Relaxed crystal structures

ReTeSeCl4 (I-4), relaxed in HSE06+D3:
{"group": "I-4", "cell": {"a": 10.662, "c": 13.121}, "sites": [["Re", "8g", 0.0338, 0.1223, 0.0756], ["Te", "8g", 0.2098, 0.2905, 0.1333], ["Se", "8g", 0.0501, 0.1796, 0.8982], ["Cl", "8g", 0.0479, 0.6643, 0.0938], ["Cl", "8g", 0.0569, 0.1448, 0.2605], ["Cl", "8g", 0.1196, 0.7893, 0.5156], ["Cl", "8g", 0.1094, 0.3283, 0.6709]]}

TaRe7Te8Se8Cl32 (P1), relaxed in HSE06+D3:
{"group": "P1", "cell": {"a": 10.689, "b": 10.721, "c": 13.103, "alpha": 88.98, "beta": 89.73, "gamma": 89.3}, "sites": [["Ta", "1a", 0.0256, 0.1259, 0.0965], ["Re", "1a", 0.9609, 0.8764, 0.0736], ["Re", "1a", 0.1186, 0.9532, 0.9179], ["Re", "1a", 0.8727, 0.0258, 0.9193], ["Re", "1a", 0.5341, 0.6234, 0.5758], ["Re", "1a", 0.4666, 0.3808, 0.5775], ["Re", "1a", 0.6221, 0.4689, 0.4248], ["Re", "1a", 0.3782, 0.5393, 0.4254], ["Te", "1a", 0.2246, 0.2903, 0.1419], ["Te", "1a", 0.7861, 0.7076, 0.1305], ["Te", "1a", 0.2824, 0.7734, 0.8598], ["Te", "1a", 0.7108, 0.2108, 0.863], ["Te", "1a", 0.7095, 0.7887, 0.6321], ["Te", "1a", 0.2924, 0.213, 0.6379], ["Te", "1a", 0.7916, 0.2939, 0.3673], ["Te", "1a", 0.2101, 0.7167, 0.3662], ["Se", "1a", 0.0508, 0.172, 0.9071], ["Se", "1a", 0.9448, 0.8132, 0.8969], ["Se", "1a", 0.1777, 0.9438, 0.0982], ["Se", "1a", 0.8076, 0.0496, 0.0985], ["Se", "1a", 0.5503, 0.6825, 0.3978], ["Se", "1a", 0.4501, 0.3264, 0.4001], ["Se", "1a", 0.6795, 0.4499, 0.6023], ["Se", "1a", 0.3211, 0.5538, 0.6032], ["Cl", "1a", 0.0464, 0.664, 0.095], ["Cl", "1a", 0.9525, 0.3423, 0.1066], ["Cl", "1a", 0.6614, 0.9507, 0.9001], ["Cl", "1a", 0.3344, 0.0261, 0.8984], ["Cl", "1a", 0.5496, 0.1677, 0.5967], ["Cl", "1a", 0.4524, 0.8365, 0.593], ["Cl", "1a", 0.1658, 0.4597, 0.4082], ["Cl", "1a", 0.8345, 0.5488, 0.4048], ["Cl", "1a", 0.0558, 0.1325, 0.2763], ["Cl", "1a", 0.9339, 0.8497, 0.258], ["Cl", "1a", 0.1375, 0.9415, 0.7344], ["Cl", "1a", 0.8586, 0.0583, 0.7368], ["Cl", "1a", 0.5581, 0.6431, 0.7605], ["Cl", "1a", 0.4437, 0.3574, 0.7631], ["Cl", "1a", 0.6434, 0.446, 0.2396], ["Cl", "1a", 0.3562, 0.5669, 0.2405], ["Cl", "1a", 0.1185, 0.7946, 0.5147], ["Cl", "1a", 0.882, 0.2128, 0.5167], ["Cl", "1a", 0.788, 0.8808, 0.4827], ["Cl", "1a", 0.2185, 0.1219, 0.4899], ["Cl", "1a", 0.6214, 0.2893, 0.0117], ["Cl", "1a", 0.3795, 0.6975, 0.0069], ["Cl", "1a", 0.2933, 0.3741, 0.9879], ["Cl", "1a", 0.7115, 0.6164, 0.9821], ["Cl", "1a", 0.1093, 0.3295, 0.672], ["Cl", "1a", 0.8906, 0.6687, 0.6691], ["Cl", "1a", 0.3278, 0.8963, 0.3286], ["Cl", "1a", 0.6761, 0.1144, 0.3302], ["Cl", "1a", 0.6019, 0.8228, 0.1647], ["Cl", "1a", 0.4014, 0.1643, 0.1738], ["Cl", "1a", 0.8349, 0.3864, 0.8295], ["Cl", "1a", 0.1615, 0.5946, 0.8308]]}

InRe7Te8Se8Cl32 (P1), relaxed in HSE06+D3:
{"group": "P1", "cell": {"a": 10.679, "b": 10.912, "c": 13.133, "alpha": 88.43, "beta": 89.94, "gamma": 89.63}, "sites": [["In", "1a", 0.0689, 0.2002, 0.1426], ["Re", "1a", 0.9676, 0.8732, 0.0638], ["Re", "1a", 0.1152, 0.9562, 0.9135], ["Re", "1a", 0.8795, 0.0231, 0.9167], ["Re", "1a", 0.5231, 0.6241, 0.573], ["Re", "1a", 0.4715, 0.3807, 0.58], ["Re", "1a", 0.6187, 0.4764, 0.4246], ["Re", "1a", 0.3696, 0.5284, 0.4266], ["Te", "1a", 0.3377, 0.2891, 0.1611], ["Te", "1a", 0.7963, 0.7038, 0.1266], ["Te", "1a", 0.2817, 0.7781, 0.8598], ["Te", "1a", 0.7188, 0.2097, 0.8699], ["Te", "1a", 0.6903, 0.7978, 0.6246], ["Te", "1a", 0.3126, 0.2016, 0.6453], ["Te", "1a", 0.8007, 0.3144, 0.3718], ["Te", "1a", 0.1883, 0.693, 0.371], ["Se", "1a", 0.049, 0.1668, 0.9187], ["Se", "1a", 0.9451, 0.8137, 0.8895], ["Se", "1a", 0.1647, 0.9685, 0.0912], ["Se", "1a", 0.8564, 0.0586, 0.0946], ["Se", "1a", 0.532, 0.6801, 0.3941], ["Se", "1a", 0.4567, 0.3238, 0.4042], ["Se", "1a", 0.6793, 0.4639, 0.6014], ["Se", "1a", 0.3157, 0.5406, 0.6045], ["Cl", "1a", 0.0602, 0.672, 0.0901], ["Cl", "1a", 0.9719, 0.3956, 0.1321], ["Cl", "1a", 0.6617, 0.9582, 0.9107], ["Cl", "1a", 0.3327, 0.0257, 0.892], ["Cl", "1a", 0.5684, 0.1772, 0.6011], ["Cl", "1a", 0.4301, 0.8285, 0.5871], ["Cl", "1a", 0.164, 0.4345, 0.4136], ["Cl", "1a", 0.8252, 0.5701, 0.4045], ["Cl", "1a", 0.0516, 0.1383, 0.3177], ["Cl", "1a", 0.9408, 0.8488, 0.2501], ["Cl", "1a", 0.1355, 0.9448, 0.7294], ["Cl", "1a", 0.8483, 0.0561, 0.7355], ["Cl", "1a", 0.5504, 0.6482, 0.7566], ["Cl", "1a", 0.4566, 0.3601, 0.7654], ["Cl", "1a", 0.6408, 0.4568, 0.2406], ["Cl", "1a", 0.3376, 0.5538, 0.241], ["Cl", "1a", 0.1081, 0.7755, 0.5193], ["Cl", "1a", 0.8806, 0.2376, 0.5261], ["Cl", "1a", 0.7698, 0.8879, 0.4747], ["Cl", "1a", 0.2457, 0.1048, 0.4997], ["Cl", "1a", 0.656, 0.2925, 0.0247], ["Cl", "1a", 0.3796, 0.7139, 0.0105], ["Cl", "1a", 0.3273, 0.3579, 0.9936], ["Cl", "1a", 0.7115, 0.6192, 0.9795], ["Cl", "1a", 0.1222, 0.3014, 0.6827], ["Cl", "1a", 0.8735, 0.6869, 0.6685], ["Cl", "1a", 0.2964, 0.8712, 0.3193], ["Cl", "1a", 0.693, 0.1368, 0.3257], ["Cl", "1a", 0.6184, 0.8219, 0.1663], ["Cl", "1a", 0.4318, 0.0982, 0.1428], ["Cl", "1a", 0.8416, 0.3804, 0.8235], ["Cl", "1a", 0.1688, 0.5946, 0.837]]}

IrRe7Te8Se8Cl32 (P1), relaxed in HSE06+D3:
{"group": "P1", "cell": {"a": 10.654, "b": 10.64, "c": 13.16, "alpha": 89.05, "beta": 89.11, "gamma": 90.34}, "sites": [["Ir", "1a", 0.0422, 0.1417, 0.103], ["Re", "1a", 0.9635, 0.8888, 0.0725], ["Re", "1a", 0.1177, 0.9544, 0.9102], ["Re", "1a", 0.8686, 0.024, 0.9106], ["Re", "1a", 0.5314, 0.6253, 0.5748], ["Re", "1a", 0.4684, 0.3786, 0.5774], ["Re", "1a", 0.6241, 0.4726, 0.4244], ["Re", "1a", 0.3777, 0.5339, 0.4258], ["Te", "1a", 0.2202, 0.2883, 0.1558], ["Te", "1a", 0.7873, 0.7184, 0.1359], ["Te", "1a", 0.2816, 0.7733, 0.8583], ["Te", "1a", 0.7082, 0.2097, 0.8593], ["Te", "1a", 0.7034, 0.7979, 0.6312], ["Te", "1a", 0.2966, 0.2031, 0.6384], ["Te", "1a", 0.7982, 0.3019, 0.3669], ["Te", "1a", 0.2053, 0.7055, 0.3663], ["Se", "1a", 0.0451, 0.1725, 0.9168], ["Se", "1a", 0.9423, 0.8102, 0.9], ["Se", "1a", 0.1764, 0.9594, 0.0904], ["Se", "1a", 0.8243, 0.0631, 0.0901], ["Se", "1a", 0.5477, 0.6848, 0.3974], ["Se", "1a", 0.4548, 0.3221, 0.4012], ["Se", "1a", 0.6805, 0.4561, 0.6008], ["Se", "1a", 0.3188, 0.5474, 0.6031], ["Cl", "1a", 0.044, 0.674, 0.0986], ["Cl", "1a", 0.9694, 0.3521, 0.1152], ["Cl", "1a", 0.6541, 0.9493, 0.9027], ["Cl", "1a", 0.3342, 0.0312, 0.8871], ["Cl", "1a", 0.5559, 0.1674, 0.5963], ["Cl", "1a", 0.4449, 0.8366, 0.5921], ["Cl", "1a", 0.1666, 0.445, 0.4104], ["Cl", "1a", 0.8358, 0.5615, 0.4042], ["Cl", "1a", 0.0602, 0.1375, 0.2851], ["Cl", "1a", 0.9353, 0.8664, 0.2564], ["Cl", "1a", 0.1341, 0.938, 0.7288], ["Cl", "1a", 0.8579, 0.0589, 0.7309], ["Cl", "1a", 0.5553, 0.6458, 0.759], ["Cl", "1a", 0.4435, 0.3552, 0.7624], ["Cl", "1a", 0.6481, 0.4505, 0.2398], ["Cl", "1a", 0.3574, 0.5575, 0.2408], ["Cl", "1a", 0.1135, 0.7846, 0.5135], ["Cl", "1a", 0.8857, 0.2235, 0.5163], ["Cl", "1a", 0.7879, 0.8894, 0.4825], ["Cl", "1a", 0.2219, 0.1127, 0.4907], ["Cl", "1a", 0.6201, 0.2861, 0.0095], ["Cl", "1a", 0.3752, 0.71, 0.0094], ["Cl", "1a", 0.2922, 0.3738, 1.0017], ["Cl", "1a", 0.7107, 0.6196, 0.9913], ["Cl", "1a", 0.1124, 0.3141, 0.678], ["Cl", "1a", 0.884, 0.6821, 0.673], ["Cl", "1a", 0.32, 0.8886, 0.3231], ["Cl", "1a", 0.6841, 0.1194, 0.3272], ["Cl", "1a", 0.6042, 0.8364, 0.1671], ["Cl", "1a", 0.398, 0.161, 0.1786], ["Cl", "1a", 0.8312, 0.3904, 0.8262], ["Cl", "1a", 0.1634, 0.5877, 0.8354]]}

AuRe8Te8Se8Cl31 (P1), relaxed in HSE06+D3:
{"group": "P1", "cell": {"a": 10.703, "b": 10.576, "c": 13.005, "alpha": 89.95, "beta": 89.43, "gamma": 90.21}, "sites": [["Au", "1a", 0.3155, 0.3444, 0.9229], ["Re", "1a", 0.0391, 0.1284, 0.0712], ["Re", "1a", 0.9686, 0.8814, 0.0797], ["Re", "1a", 0.1266, 0.9597, 0.9247], ["Re", "1a", 0.884, 0.0311, 0.922], ["Re", "1a", 0.5306, 0.6197, 0.5798], ["Re", "1a", 0.4556, 0.375, 0.5769], ["Re", "1a", 0.6144, 0.464, 0.4244], ["Re", "1a", 0.3726, 0.538, 0.4275], ["Te", "1a", 0.2261, 0.3032, 0.1005], ["Te", "1a", 0.7917, 0.713, 0.1393], ["Te", "1a", 0.2881, 0.7748, 0.8707], ["Te", "1a", 0.7208, 0.2087, 0.8599], ["Te", "1a", 0.7102, 0.7852, 0.6373], ["Te", "1a", 0.2703, 0.21, 0.6278], ["Te", "1a", 0.7785, 0.2843, 0.3623], ["Te", "1a", 0.2108, 0.7189, 0.3676], ["Se", "1a", 0.0586, 0.1739, 0.8901], ["Se", "1a", 0.9527, 0.8143, 0.903], ["Se", "1a", 0.1812, 0.9556, 0.105], ["Se", "1a", 0.8255, 0.0579, 0.1003], ["Se", "1a", 0.548, 0.6813, 0.4016], ["Se", "1a", 0.4389, 0.322, 0.3969], ["Se", "1a", 0.6709, 0.4415, 0.602], ["Se", "1a", 0.3158, 0.5528, 0.6074], ["Cl", "1a", 0.0495, 0.667, 0.1042], ["Cl", "1a", 0.9599, 0.3442, 0.0765], ["Cl", "1a", 0.6696, 0.9521, 0.9054], ["Cl", "1a", 0.3436, 0.0305, 0.9015], ["Cl", "1a", 0.5282, 0.1579, 0.5931], ["Cl", "1a", 0.4544, 0.8356, 0.6019], ["Cl", "1a", 0.1582, 0.4623, 0.4078], ["Cl", "1a", 0.8285, 0.5426, 0.4053], ["Cl", "1a", 0.0477, 0.1573, 0.2556], ["Cl", "1a", 0.9408, 0.8635, 0.2659], ["Cl", "1a", 0.1496, 0.9272, 0.739], ["Cl", "1a", 0.8643, 0.0472, 0.7345], ["Cl", "1a", 0.5567, 0.6381, 0.7664], ["Cl", "1a", 0.4452, 0.3483, 0.7691], ["Cl", "1a", 0.637, 0.444, 0.2376], ["Cl", "1a", 0.3538, 0.5634, 0.2419], ["Cl", "1a", 0.1174, 0.7978, 0.5173], ["Cl", "1a", 0.8671, 0.2046, 0.5124], ["Cl", "1a", 0.7866, 0.8772, 0.4862], ["Cl", "1a", 0.198, 0.1282, 0.4754], ["Cl", "1a", 0.625, 0.2907, 0.0076], ["Cl", "1a", 0.3814, 0.6979, 0.0197], ["Cl", "1a", 0.7176, 0.617, 0.9895], ["Cl", "1a", 0.0943, 0.3358, 0.6623], ["Cl", "1a", 0.8894, 0.6633, 0.6698], ["Cl", "1a", 0.3354, 0.8993, 0.3333], ["Cl", "1a", 0.6564, 0.1039, 0.328], ["Cl", "1a", 0.6094, 0.8317, 0.1709], ["Cl", "1a", 0.397, 0.1806, 0.16], ["Cl", "1a", 0.8378, 0.3925, 0.8223], ["Cl", "1a", 0.1647, 0.5899, 0.8434]]}

AgRe8Te8Se8Cl31 (P1), relaxed in HSE06+D3:
{"group": "P1", "cell": {"a": 10.685, "b": 10.523, "c": 13.039, "alpha": 89.71, "beta": 89.68, "gamma": 89.74}, "sites": [["Ag", "1a", 0.2981, 0.3877, 0.9245], ["Re", "1a", 0.0371, 0.1284, 0.0742], ["Re", "1a", 0.9681, 0.8803, 0.08], ["Re", "1a", 0.1275, 0.9613, 0.9278], ["Re", "1a", 0.884, 0.0331, 0.9224], ["Re", "1a", 0.531, 0.6178, 0.5805], ["Re", "1a", 0.4548, 0.373, 0.5746], ["Re", "1a", 0.6142, 0.4634, 0.4242], ["Re", "1a", 0.3726, 0.5411, 0.4269], ["Te", "1a", 0.2254, 0.3016, 0.1078], ["Te", "1a", 0.7927, 0.7098, 0.1373], ["Te", "1a", 0.2952, 0.7818, 0.8723], ["Te", "1a", 0.7205, 0.2127, 0.8575], ["Te", "1a", 0.7121, 0.781, 0.6396], ["Te", "1a", 0.2697, 0.2077, 0.6219], ["Te", "1a", 0.7785, 0.2828, 0.3617], ["Te", "1a", 0.213, 0.7273, 0.3688], ["Se", "1a", 0.0585, 0.1771, 0.8942], ["Se", "1a", 0.9548, 0.8152, 0.9035], ["Se", "1a", 0.1802, 0.9545, 0.1085], ["Se", "1a", 0.823, 0.0579, 0.0995], ["Se", "1a", 0.5491, 0.683, 0.4033], ["Se", "1a", 0.4378, 0.3237, 0.3945], ["Se", "1a", 0.6706, 0.4365, 0.6017], ["Se", "1a", 0.3155, 0.5529, 0.6059], ["Cl", "1a", 0.0528, 0.6655, 0.1036], ["Cl", "1a", 0.9587, 0.3457, 0.0812], ["Cl", "1a", 0.6701, 0.9538, 0.9034], ["Cl", "1a", 0.3444, 0.0336, 0.906], ["Cl", "1a", 0.5283, 0.1541, 0.5885], ["Cl", "1a", 0.4561, 0.8354, 0.6049], ["Cl", "1a", 0.1569, 0.4699, 0.4065], ["Cl", "1a", 0.8287, 0.5405, 0.4064], ["Cl", "1a", 0.0384, 0.15, 0.2587], ["Cl", "1a", 0.9366, 0.8582, 0.2653], ["Cl", "1a", 0.1518, 0.93, 0.7423], ["Cl", "1a", 0.8661, 0.05, 0.7353], ["Cl", "1a", 0.5554, 0.6304, 0.767], ["Cl", "1a", 0.434, 0.3386, 0.7641], ["Cl", "1a", 0.6361, 0.446, 0.2376], ["Cl", "1a", 0.353, 0.5705, 0.2421], ["Cl", "1a", 0.1202, 0.8059, 0.5186], ["Cl", "1a", 0.8677, 0.2021, 0.5118], ["Cl", "1a", 0.7854, 0.8773, 0.4899], ["Cl", "1a", 0.192, 0.1362, 0.468], ["Cl", "1a", 0.6188, 0.2963, 0.0015], ["Cl", "1a", 0.3881, 0.6971, 0.0196], ["Cl", "1a", 0.7179, 0.6185, 0.9861], ["Cl", "1a", 0.0952, 0.3352, 0.6635], ["Cl", "1a", 0.8939, 0.6588, 0.669], ["Cl", "1a", 0.3407, 0.9061, 0.3361], ["Cl", "1a", 0.6572, 0.1019, 0.3273], ["Cl", "1a", 0.6105, 0.8295, 0.171], ["Cl", "1a", 0.4027, 0.1758, 0.1537], ["Cl", "1a", 0.8399, 0.3955, 0.8227], ["Cl", "1a", 0.1755, 0.5896, 0.8422]]}

KRe8Te8Se8Cl31 (P1), relaxed in HSE06+D3:
{"group": "P1", "cell": {"a": 10.973, "b": 10.623, "c": 12.824, "alpha": 90.08, "beta": 89.41, "gamma": 91.13}, "sites": [["K", "1a", 0.4544, 0.4774, 0.9968], ["Re", "1a", 0.024, 0.1298, 0.0768], ["Re", "1a", 0.9836, 0.8759, 0.0806], ["Re", "1a", 0.1343, 0.9767, 0.9299], ["Re", "1a", 0.8918, 0.0153, 0.9194], ["Re", "1a", 0.5302, 0.6206, 0.5813], ["Re", "1a", 0.4465, 0.3798, 0.5742], ["Re", "1a", 0.6061, 0.4662, 0.4216], ["Re", "1a", 0.3736, 0.5474, 0.4248], ["Te", "1a", 0.1795, 0.3305, 0.1099], ["Te", "1a", 0.8293, 0.6869, 0.1376], ["Te", "1a", 0.3171, 0.8219, 0.8785], ["Te", "1a", 0.7188, 0.1709, 0.8509], ["Te", "1a", 0.7145, 0.779, 0.638], ["Te", "1a", 0.2572, 0.2234, 0.6235], ["Te", "1a", 0.7618, 0.2839, 0.36], ["Te", "1a", 0.2253, 0.736, 0.369], ["Se", "1a", 0.0473, 0.1798, 0.8945], ["Se", "1a", 0.9829, 0.8101, 0.9009], ["Se", "1a", 0.1796, 0.9797, 0.115], ["Se", "1a", 0.8247, 0.0312, 0.0986], ["Se", "1a", 0.5507, 0.6849, 0.4021], ["Se", "1a", 0.4284, 0.3308, 0.3908], ["Se", "1a", 0.6586, 0.4386, 0.6018], ["Se", "1a", 0.3179, 0.56, 0.6072], ["Cl", "1a", 0.0871, 0.6755, 0.1046], ["Cl", "1a", 0.9244, 0.3331, 0.0826], ["Cl", "1a", 0.6905, 0.9133, 0.8973], ["Cl", "1a", 0.3359, 0.0769, 0.9098], ["Cl", "1a", 0.5061, 0.1599, 0.5851], ["Cl", "1a", 0.4671, 0.838, 0.6069], ["Cl", "1a", 0.1602, 0.4837, 0.4026], ["Cl", "1a", 0.819, 0.5383, 0.4058], ["Cl", "1a", 0.0094, 0.1462, 0.2653], ["Cl", "1a", 0.9488, 0.8452, 0.268], ["Cl", "1a", 0.1668, 0.9421, 0.7418], ["Cl", "1a", 0.8794, 0.0322, 0.7284], ["Cl", "1a", 0.5552, 0.6355, 0.7717], ["Cl", "1a", 0.4249, 0.3465, 0.7637], ["Cl", "1a", 0.632, 0.4497, 0.2314], ["Cl", "1a", 0.358, 0.5781, 0.236], ["Cl", "1a", 0.1302, 0.8068, 0.5212], ["Cl", "1a", 0.8438, 0.2054, 0.5138], ["Cl", "1a", 0.7895, 0.8704, 0.4845], ["Cl", "1a", 0.1781, 0.1495, 0.4674], ["Cl", "1a", 0.616, 0.237, 0.0034], ["Cl", "1a", 0.4166, 0.774, 0.0356], ["Cl", "1a", 0.7445, 0.5976, 0.983], ["Cl", "1a", 0.0911, 0.3536, 0.6625], ["Cl", "1a", 0.8861, 0.6547, 0.6694], ["Cl", "1a", 0.3533, 0.9158, 0.3428], ["Cl", "1a", 0.6401, 0.1048, 0.3217], ["Cl", "1a", 0.6494, 0.7917, 0.1811], ["Cl", "1a", 0.3759, 0.2419, 0.1471], ["Cl", "1a", 0.8154, 0.3662, 0.8166], ["Cl", "1a", 0.2318, 0.6136, 0.8615]]}

NaRe8Te8Se8Cl31 (P1), relaxed in HSE06+D3:
{"group": "P1", "cell": {"a": 10.681, "b": 10.493, "c": 13.101, "alpha": 89.45, "beta": 89.69, "gamma": 89.83}, "sites": [["Na", "1a", 0.4001, 0.4506, 0.9408], ["Re", "1a", 0.0365, 0.1336, 0.0742], ["Re", "1a", 0.9719, 0.8829, 0.0806], ["Re", "1a", 0.1314, 0.9672, 0.9303], ["Re", "1a", 0.8868, 0.0341, 0.9225], ["Re", "1a", 0.5313, 0.617, 0.5814], ["Re", "1a", 0.4521, 0.3728, 0.5706], ["Re", "1a", 0.6127, 0.4662, 0.423], ["Re", "1a", 0.3723, 0.5473, 0.4267], ["Te", "1a", 0.224, 0.3081, 0.1067], ["Te", "1a", 0.8011, 0.7071, 0.1377], ["Te", "1a", 0.3022, 0.792, 0.873], ["Te", "1a", 0.7212, 0.2093, 0.853], ["Te", "1a", 0.715, 0.7781, 0.6413], ["Te", "1a", 0.2634, 0.2091, 0.6134], ["Te", "1a", 0.7756, 0.2849, 0.3595], ["Te", "1a", 0.2168, 0.7389, 0.3713], ["Se", "1a", 0.0597, 0.1822, 0.8952], ["Se", "1a", 0.9617, 0.8169, 0.9053], ["Se", "1a", 0.182, 0.9624, 0.1109], ["Se", "1a", 0.8234, 0.0582, 0.098], ["Se", "1a", 0.5507, 0.6878, 0.406], ["Se", "1a", 0.4341, 0.3296, 0.3905], ["Se", "1a", 0.6687, 0.433, 0.5992], ["Se", "1a", 0.3149, 0.5536, 0.6049], ["Cl", "1a", 0.0624, 0.67, 0.1051], ["Cl", "1a", 0.9532, 0.349, 0.079], ["Cl", "1a", 0.6741, 0.9502, 0.9021], ["Cl", "1a", 0.3466, 0.0443, 0.9089], ["Cl", "1a", 0.5225, 0.1519, 0.579], ["Cl", "1a", 0.4596, 0.8353, 0.6094], ["Cl", "1a", 0.1551, 0.4815, 0.4049], ["Cl", "1a", 0.8282, 0.5418, 0.4067], ["Cl", "1a", 0.029, 0.1521, 0.2581], ["Cl", "1a", 0.9371, 0.8579, 0.2649], ["Cl", "1a", 0.1571, 0.9335, 0.7454], ["Cl", "1a", 0.8695, 0.0524, 0.7354], ["Cl", "1a", 0.5534, 0.6229, 0.7685], ["Cl", "1a", 0.4278, 0.3301, 0.7562], ["Cl", "1a", 0.6346, 0.4529, 0.2368], ["Cl", "1a", 0.3531, 0.5824, 0.2432], ["Cl", "1a", 0.125, 0.8161, 0.5214], ["Cl", "1a", 0.8631, 0.202, 0.5092], ["Cl", "1a", 0.7858, 0.8784, 0.4931], ["Cl", "1a", 0.1836, 0.1487, 0.4578], ["Cl", "1a", 0.6148, 0.2956, -0.0035], ["Cl", "1a", 0.401, 0.7057, 0.0203], ["Cl", "1a", 0.7248, 0.6173, 0.9858], ["Cl", "1a", 0.0919, 0.3381, 0.6594], ["Cl", "1a", 0.898, 0.6566, 0.6679], ["Cl", "1a", 0.3481, 0.9161, 0.3403], ["Cl", "1a", 0.6548, 0.1036, 0.3242], ["Cl", "1a", 0.6183, 0.8241, 0.1742], ["Cl", "1a", 0.4014, 0.1826, 0.156], ["Cl", "1a", 0.8366, 0.3951, 0.8185], ["Cl", "1a", 0.194, 0.5933, 0.8473]]}

TlRe8Te8Se8Cl31 (P1), relaxed in HSE06+D3:
{"group": "P1", "cell": {"a": 10.773, "b": 10.563, "c": 13.076, "alpha": 90.24, "beta": 90.04, "gamma": 89.82}, "sites": [["Tl", "1a", 0.4641, 0.0885, 0.1282], ["Re", "1a", 0.0285, 0.1237, 0.0815], ["Re", "1a", 0.9675, 0.8727, 0.0758], ["Re", "1a", 0.1216, 0.9692, 0.9273], ["Re", "1a", 0.8782, 0.0334, 0.9269], ["Re", "1a", 0.5364, 0.6238, 0.5757], ["Re", "1a", 0.4616, 0.3798, 0.573], ["Re", "1a", 0.6175, 0.4648, 0.4214], ["Re", "1a", 0.3783, 0.5431, 0.4233], ["Te", "1a", 0.2184, 0.2841, 0.1366], ["Te", "1a", 0.8029, 0.6933, 0.1284], ["Te", "1a", 0.2889, 0.7915, 0.8665], ["Te", "1a", 0.7114, 0.2075, 0.8618], ["Te", "1a", 0.717, 0.786, 0.6338], ["Te", "1a", 0.2832, 0.2166, 0.632], ["Te", "1a", 0.7827, 0.2853, 0.3632], ["Te", "1a", 0.2189, 0.7266, 0.3661], ["Se", "1a", 0.0467, 0.1851, 0.9057], ["Se", "1a", 0.9538, 0.8203, 0.8966], ["Se", "1a", 0.175, 0.9507, 0.106], ["Se", "1a", 0.8204, 0.0429, 0.1051], ["Se", "1a", 0.5538, 0.6833, 0.3985], ["Se", "1a", 0.4411, 0.3251, 0.3941], ["Se", "1a", 0.6751, 0.4445, 0.599], ["Se", "1a", 0.3231, 0.5588, 0.6018], ["Cl", "1a", 0.0552, 0.659, 0.0906], ["Cl", "1a", 0.9161, 0.3225, 0.099], ["Cl", "1a", 0.6669, 0.9484, 0.9066], ["Cl", "1a", 0.3331, 0.0539, 0.9093], ["Cl", "1a", 0.5366, 0.1622, 0.5887], ["Cl", "1a", 0.4629, 0.8418, 0.5964], ["Cl", "1a", 0.1622, 0.4747, 0.4046], ["Cl", "1a", 0.8316, 0.5391, 0.4016], ["Cl", "1a", 0.0528, 0.1447, 0.2655], ["Cl", "1a", 0.9427, 0.8449, 0.2607], ["Cl", "1a", 0.1449, 0.9512, 0.7414], ["Cl", "1a", 0.8573, 0.0591, 0.7406], ["Cl", "1a", 0.5607, 0.6448, 0.761], ["Cl", "1a", 0.4416, 0.3566, 0.7582], ["Cl", "1a", 0.6362, 0.4398, 0.2357], ["Cl", "1a", 0.3558, 0.5691, 0.2386], ["Cl", "1a", 0.1274, 0.8043, 0.5159], ["Cl", "1a", 0.8736, 0.2105, 0.5136], ["Cl", "1a", 0.7954, 0.8763, 0.4846], ["Cl", "1a", 0.1997, 0.1326, 0.4818], ["Cl", "1a", 0.6087, 0.2981, 0.0055], ["Cl", "1a", 0.386, 0.7168, 0.0143], ["Cl", "1a", 0.2928, 0.3737, 0.9823], ["Cl", "1a", 0.7194, 0.6146, 0.9765], ["Cl", "1a", 0.1068, 0.3395, 0.6718], ["Cl", "1a", 0.8947, 0.6613, 0.6663], ["Cl", "1a", 0.3451, 0.9086, 0.3349], ["Cl", "1a", 0.6617, 0.1, 0.3327], ["Cl", "1a", 0.6193, 0.8062, 0.1733], ["Cl", "1a", 0.8269, 0.3891, 0.8235], ["Cl", "1a", 0.1743, 0.6081, 0.8314]]}
